Relaxed structures from a DFT study of one Sr atom on free-standing pristine monolayer InSe

They can include metastable forms and reference structures, such as a clean host or a free molecule. Learned potentials proposed many of the starting structures, and made any amorphous part.

A slab (In32Se32Sr), relaxed in r2SCAN+rVV10:
65
Lattice="16.0297 0 0 -8.0149 13.8821 0 0 0 19" pbc="T T F"
Se 6.034 1.147 6.011
Se 9.993 1.147 6.011
Se 2.023 1.169 5.956
Se 14.004 1.169 5.955
Se 8.012 4.628 6.04
Se -0.002 4.677 5.983
Se 4.009 4.655 6.012
Se 12.018 4.655 6.011
Se -1.999 8.102 6.029
Se 1.996 8.102 6.03
Se 5.988 8.083 6.013
Se 10.038 8.083 6.012
Se -3.966 11.544 5.982
Se 3.963 11.544 5.983
Se 8.013 11.545 5.956
Se -0.001 11.563 6.029
In -0.002 2.334 7.159
In 4.024 2.324 7.231
In 12.003 2.324 7.229
In 8.014 9.236 7.231
In -5.994 12.715 7.159
In 5.991 12.716 7.159
In 8.013 2.314 7.306
In -2.006 5.793 7.292
In 2.002 5.793 7.293
In 6.01 5.784 7.308
In 10.016 5.784 7.306
In -4.002 9.251 7.292
In -0.002 9.256 7.306
In 3.999 9.251 7.293
In -1.998 12.722 7.292
In 1.995 12.723 7.293
In -0.002 2.399 9.955
In 4.127 2.384 10.034
In 11.899 2.385 10.032
In 8.014 9.116 10.034
In -5.938 12.682 9.955
In 5.936 12.683 9.956
In 8.013 2.315 10.106
In -2.01 5.795 10.091
In 2.005 5.795 10.091
In 6.01 5.785 10.108
In 10.015 5.784 10.106
In -4.001 9.245 10.091
In 3.999 9.246 10.092
In -0.001 9.255 10.099
In -1.993 12.723 10.091
In 1.991 12.723 10.091
Se 2.016 1.164 11.269
Se 14.01 1.166 11.269
Se 8.014 11.553 11.271
Se 6.01 1.152 11.386
Se 10.017 1.152 11.386
Se -0.002 4.61 11.371
Se 4.001 4.63 11.386
Se 8.012 4.627 11.384
Se 12.024 4.631 11.386
Se -2.006 8.097 11.382
Se 2.004 8.097 11.382
Se 6.006 8.101 11.387
Se 10.022 8.101 11.386
Se -4.022 11.576 11.37
Se -0.001 11.57 11.383
Se 4.021 11.577 11.371
Sr 16.026 0.002 13.045

A slab (In32Se32Sr), relaxed in r2SCAN+rVV10:
65
Lattice="16.0297 0 0 -8.0149 13.8821 0 0 0 19" pbc="T T F"
Se 2.025 1.17 5.949
Se 9.994 1.171 5.949
Se 14.025 1.239 5.866
Se 6.01 8.071 5.949
Se 3.935 11.528 5.865
Se 8.085 11.528 5.865
Se 6.01 1.159 6.005
Se 4.007 4.627 6.005
Se 8.012 4.627 6.005
Se 0.004 4.655 5.971
Se 12.016 4.655 5.972
Se -2.005 8.098 5.976
Se 1.981 8.08 5.972
Se 10.038 8.08 5.972
Se -3.983 11.56 5.972
Se -0.028 11.559 5.972
In 6.01 12.725 6.908
In 0.01 2.325 7.188
In 12.009 2.324 7.187
In -2.005 5.792 7.248
In 4.002 9.24 7.187
In 8.017 9.24 7.188
In -4.002 9.252 7.248
In -0.008 9.251 7.249
In -5.998 12.73 7.188
In 1.987 12.73 7.187
In 4.008 2.315 7.272
In 8.011 2.315 7.273
In 2.003 5.784 7.269
In 6.009 5.782 7.273
In 10.016 5.784 7.269
In -2.005 12.726 7.269
In 6.01 12.724 9.692
In 0.078 2.354 9.993
In 11.941 2.354 9.992
In -2.006 5.789 10.041
In 4.012 9.167 9.993
In 8.007 9.167 9.993
In -4.005 9.253 10.041
In -0.005 9.253 10.042
In -5.939 12.776 9.993
In 1.929 12.775 9.993
In 4.026 2.326 10.074
In 7.993 2.326 10.074
In 2.003 5.785 10.067
In 6.01 5.761 10.074
In 10.017 5.784 10.066
In -2.006 12.727 10.066
Se 14.025 1.11 11.196
Se 4.047 11.593 11.198
Se 7.973 11.592 11.199
Se 1.999 1.156 11.342
Se 10.021 1.155 11.342
Se -0.011 4.616 11.331
Se 12.03 4.615 11.332
Se -2.006 8.098 11.329
Se 2.009 8.113 11.332
Se 6.009 8.103 11.342
Se 10.011 8.112 11.331
Se -4.024 11.568 11.331
Se 0.014 11.568 11.331
Se 6.009 1.151 11.358
Se 4 4.631 11.358
Se 8.019 4.631 11.358
Sr 6.009 12.728 13.135

A slab (In32Se32Sr), relaxed in r2SCAN+rVV10:
65
Lattice="16.0297 0 0 -8.0149 13.8821 0 0 0 19" pbc="T T F"
Se 1.952 1.186 5.953
Se 5.998 1.187 5.954
Se 10.01 1.163 6.008
Se 13.969 1.163 6.007
Se 11.99 4.645 6.035
Se -0.034 4.673 6.007
Se 3.975 4.692 5.982
Se 7.985 4.672 6.007
Se -2.014 8.101 6.007
Se 1.977 8.12 6.027
Se 5.973 8.119 6.027
Se 9.964 8.101 6.006
Se -4.04 11.565 5.955
Se 0.007 11.563 5.982
Se 3.975 11.58 6.026
Se 7.942 11.563 5.982
In -0.049 2.341 7.226
In 7.999 2.342 7.227
In 3.974 2.351 7.162
In -4.04 9.254 7.226
In -6.06 12.735 7.162
In -2.021 12.735 7.162
In 11.99 2.332 7.301
In -2.036 5.802 7.301
In 1.971 5.81 7.29
In 5.979 5.809 7.29
In 9.986 5.802 7.301
In -0.026 9.269 7.29
In 3.975 9.273 7.304
In 7.976 9.269 7.289
In 1.978 12.74 7.29
In 5.972 12.74 7.29
In -0.155 2.403 10.03
In 3.975 2.416 9.959
In 8.104 2.402 10.03
In -4.04 9.133 10.029
In -6.116 12.702 9.959
In -1.964 12.702 9.959
In 11.991 2.333 10.101
In -2.037 5.801 10.101
In 1.967 5.814 10.089
In 5.983 5.814 10.089
In 9.988 5.802 10.101
In -0.024 9.263 10.089
In 3.975 9.273 10.097
In 7.974 9.264 10.088
In 1.984 12.741 10.089
In 5.967 12.741 10.089
Se 1.954 1.185 11.274
Se 5.995 1.185 11.273
Se -4.04 11.568 11.273
Se 9.989 1.17 11.382
Se 13.993 1.17 11.383
Se -0.029 4.649 11.383
Se 3.975 4.63 11.369
Se 7.98 4.649 11.382
Se 11.99 4.645 11.379
Se -2.031 8.117 11.382
Se 1.971 8.116 11.381
Se 5.98 8.116 11.381
Se 9.982 8.117 11.381
Se -0.046 11.594 11.369
Se 3.975 11.587 11.381
Se 7.996 11.595 11.369
Sr 3.973 0.02 13.047

A slab (In32Se32Sr), relaxed in r2SCAN+rVV10:
65
Lattice="16.0297 0 0 -8.0149 13.8821 0 0 0 19" pbc="T T F"
Se 0 4.934 6.578
Se -3.745 11.416 6.579
Se 3.739 11.415 6.575
Se 6.011 1.136 6.811
Se 10.014 1.136 6.81
Se 3.988 4.642 6.812
Se 12.039 4.641 6.811
Se -1.996 8.102 6.828
Se 1.995 8.102 6.828
Se 5.99 8.108 6.811
Se 10.037 8.107 6.811
Se -0.001 11.56 6.828
Se 8.013 4.628 6.863
Se 1.942 1.128 7.168
Se 14.084 1.127 7.166
Se 8.014 11.639 7.165
In -0.003 2.817 8.033
In -5.579 12.479 8.031
In 5.575 12.477 8.027
In 8.013 2.291 8.102
In 4.076 2.356 8.121
In 11.95 2.355 8.12
In -1.997 5.81 8.093
In 1.995 5.811 8.094
In 5.991 5.797 8.103
In 10.036 5.796 8.103
In -3.981 9.247 8.092
In 3.979 9.249 8.091
In 8.014 9.177 8.119
In -0.001 9.255 8.111
In -1.986 12.706 8.092
In 1.984 12.706 8.091
Sr 16.027 0 9.499
In 8.014 2.292 10.9
In 4.075 2.354 10.882
In 11.951 2.354 10.881
In -1.997 5.81 10.91
In 1.994 5.81 10.911
In 5.989 5.796 10.9
In 10.037 5.795 10.9
In -3.981 9.247 10.908
In 3.979 9.249 10.908
In 8.014 9.174 10.88
In 0 9.254 10.895
In -1.985 12.705 10.908
In 1.984 12.705 10.909
In -0.004 2.813 10.97
In -5.582 12.476 10.971
In 5.574 12.474 10.965
Se 1.941 1.123 11.834
Se 14.082 1.12 11.832
Se 8.011 11.637 11.83
Se 8.013 4.628 12.139
Se 6.012 1.135 12.19
Se 10.015 1.135 12.191
Se 3.989 4.64 12.192
Se 12.039 4.64 12.192
Se -1.997 8.101 12.175
Se 1.996 8.102 12.176
Se 5.99 8.108 12.19
Se 10.037 8.108 12.19
Se -0.001 11.56 12.175
Se -0.002 4.93 12.425
Se -3.745 11.416 12.421
Se 3.742 11.416 12.423

A slab (In32Se32Sr), relaxed in r2SCAN+rVV10:
65
Lattice="16.0297 0 0 -8.0149 13.8821 0 0 0 19" pbc="T T F"
In -1.644 10.203 5.765
Se 1.906 1.71 7.459
Se -3.695 11.388 7.547
Se 7.486 11.375 7.459
Se 9.91 1.212 7.815
Se 13.936 1.208 7.813
Se 7.911 4.687 7.824
Se 11.92 4.694 7.814
Se -0.139 4.756 7.827
Se 3.945 4.751 7.836
Se 5.873 8.089 7.836
Se 1.879 8.17 7.828
Se 3.827 11.624 7.827
Se 5.896 1.19 7.855
Se 9.933 8.181 7.854
Se -2.064 8.118 7.962
Se -0.048 11.611 7.964
Sr -6.15 12.804 8.226
In -0.054 2.401 9.034
In 5.909 12.728 9.034
In 3.847 2.413 9.056
In 7.914 2.379 9.103
In 11.928 2.368 9.078
In 1.907 5.846 9.1
In 9.912 5.839 9.103
In 3.906 9.307 9.1
In 7.849 9.344 9.055
In -2.12 5.752 9.178
In 5.923 5.834 9.154
In -4.109 9.318 9.168
In -2.109 12.783 9.168
In 1.973 12.842 9.178
In -0.032 9.272 9.251
In -6.087 12.767 11.579
In -0.039 2.34 11.832
In 5.968 12.744 11.833
In 3.84 2.351 11.853
In 7.914 2.376 11.888
In 11.923 2.37 11.865
In 1.908 5.845 11.892
In 5.92 5.835 11.922
In 9.913 5.839 11.888
In 3.906 9.306 11.892
In 7.898 9.38 11.852
In -2.116 5.832 11.952
In -0.081 9.301 12.023
In -4.112 9.388 11.961
In -2.172 12.749 11.961
In 1.905 12.797 11.952
Se 1.898 1.165 13.133
Se 5.886 1.232 13.118
Se 13.947 1.202 13.069
Se -0.089 4.656 13.142
Se 3.901 4.665 13.15
Se 5.924 8.17 13.149
Se 9.891 8.168 13.117
Se 3.937 11.63 13.142
Se 7.953 11.654 13.134
Se 9.923 1.24 13.18
Se 7.928 4.677 13.184
Se 11.901 4.667 13.179
Se 1.939 8.134 13.224
Se -2.126 8.15 13.21
Se -0.108 11.646 13.209
Se -4.161 11.656 13.235
